Relaxed structures: Fm-3m NdSe(100) on P21/c Co2Al9(001)

2 cells of NdSe(100) on 1 of Co2Al9(001), with [010] along [100]; the film is strained by +4.4% and +2.9% in the plane and −0.9% along its normal. The learned potential PET-MAD placed the film on the substrate, for up to three pairs of terminations. DFT then relaxed up to 6 Å on each side of the interface, with the rest of the substrate held and the rest of the film rigid, and the same atoms of each slab alone.

The interface (27 Al, 6 Co, 8 Nd and 8 Se atoms), relaxed in r2SCAN+rVV10:
49
Lattice="6.127 0 0 0 6.2156 0 0 0 35.84" pbc="T T F"
Al 6.042 0.466 6.593
Al 2.478 1.768 6.701
Al 4.757 3.06 6.673
Al 1.151 4.339 6.768
Al 3.618 5.468 7.149
Co 0.536 2.356 7.988
Al 4.535 1.359 8.727
Al 1.474 0.222 8.762
Al 2.643 3.346 8.926
Al 5.651 4.42 8.944
Co 3.576 5.493 9.573
Al 0.484 2.414 10.522
Al 2.947 1.211 10.928
Al 5.352 6.21 10.936
Al 1.625 4.986 10.982
Al 4.079 3.813 11.277
Co 0.981 0.73 12.318
Al 1.933 2.87 12.889
Al 5.064 1.798 12.967
Al 2.998 5.929 13.112
Al 0.071 4.798 13.212
Co 4.039 3.826 13.724
Al 0.95 0.747 14.765
Al 3.312 1.942 15.054
Al 4.542 5.75 15.128
Al 2.101 4.313 15.276
Al 5.527 3.289 15.638
Co 1.387 2.314 16.685
Al 2.67 0.274 17.108
Al 5.703 0.855 17.144
Co 4.573 5.053 17.342
Al 3.371 3.13 17.529
Al 0.631 4.342 17.683
Nd 1.303 1.839 19.787
Nd 4.378 5.142 19.905
Se 4.352 1.99 20.248
Se 1.317 4.957 20.284
Se 1.258 1.893 23.022
Se 4.326 5.041 23.07
Nd 4.317 1.944 23.184
Nd 1.255 4.989 23.209
Nd 1.262 1.928 26.101
Se 4.324 1.926 26.07
Se 1.26 5.033 26.07
Nd 4.326 5.036 26.101
Nd 4.321 1.927 28.955
Nd 1.258 5.035 28.955
Se 1.26 1.927 29.234
Se 4.323 5.035 29.234

The strained slab of Fm-3m NdSe(100) alone (8 Nd and 8 Se atoms), relaxed in r2SCAN+rVV10:
16
Lattice="6.127 0 0 0 6.2156 0 0 0 22.4" pbc="T T F"
Se 4.3 1.951 6.67
Se 1.236 5.059 6.67
Nd 1.236 1.951 6.991
Nd 4.3 5.059 6.991
Nd 4.301 1.95 9.72
Nd 1.237 5.058 9.72
Se 1.237 1.95 9.802
Se 4.301 5.058 9.802
Se 4.3 1.948 12.69
Nd 1.238 1.951 12.721
Se 1.236 5.056 12.69
Nd 4.302 5.059 12.721
Nd 4.297 1.949 15.575
Nd 1.234 5.057 15.575
Se 1.236 1.949 15.854
Se 4.299 5.057 15.854

The interface (27 Al, 6 Co, 8 Nd and 8 Se atoms), relaxed in r2SCAN+rVV10:
49
Lattice="6.127 0 0 0 6.2156 0 0 0 38.4" pbc="T T F"
Co 0.541 2.336 7.53
Al 1.907 0.555 7.722
Al 4.911 0.927 7.668
Al 2.31 3.698 7.954
Al 5.255 4.049 7.963
Co 3.601 5.516 8.74
Al 0.497 2.427 9.814
Al 2.998 1.248 10.155
Al 1.662 5.065 10.231
Al 5.331 6.162 10.188
Al 4.024 3.788 10.518
Co 0.986 0.729 11.549
Al 5.015 1.821 12.064
Al 1.908 2.89 12.103
Al 6.107 4.902 12.424
Al 3.09 5.996 12.415
Co 4.002 3.838 12.959
Al 0.908 0.694 14.012
Al 3.352 1.907 14.316
Al 5.742 3.098 14.372
Al 2.021 4.312 14.372
Al 4.477 5.514 14.746
Co 1.388 2.39 15.719
Al 2.372 0.27 16.373
Al 5.447 1.283 16.378
Al 3.489 3.324 16.576
Al 0.41 4.467 16.618
Co 4.422 5.463 17.186
Al 1.341 2.323 18.089
Al 3.829 1.176 18.684
Al 2.49 4.926 18.672
Al 4.985 3.658 18.809
Al 0.072 6.149 18.76
Nd 0.794 2.381 21.103
Nd 4.071 5.485 21.39
Se 3.889 2.379 21.911
Se 0.964 5.504 21.897
Se 0.904 2.398 24.627
Se 3.985 5.501 24.648
Nd 3.971 2.394 24.76
Nd 0.92 5.506 24.762
Nd 0.91 2.397 27.708
Se 3.972 2.394 27.677
Se 0.908 5.502 27.677
Nd 3.974 5.505 27.708
Nd 3.969 2.396 30.561
Nd 0.906 5.503 30.561
Se 0.908 2.396 30.84
Se 3.971 5.504 30.84
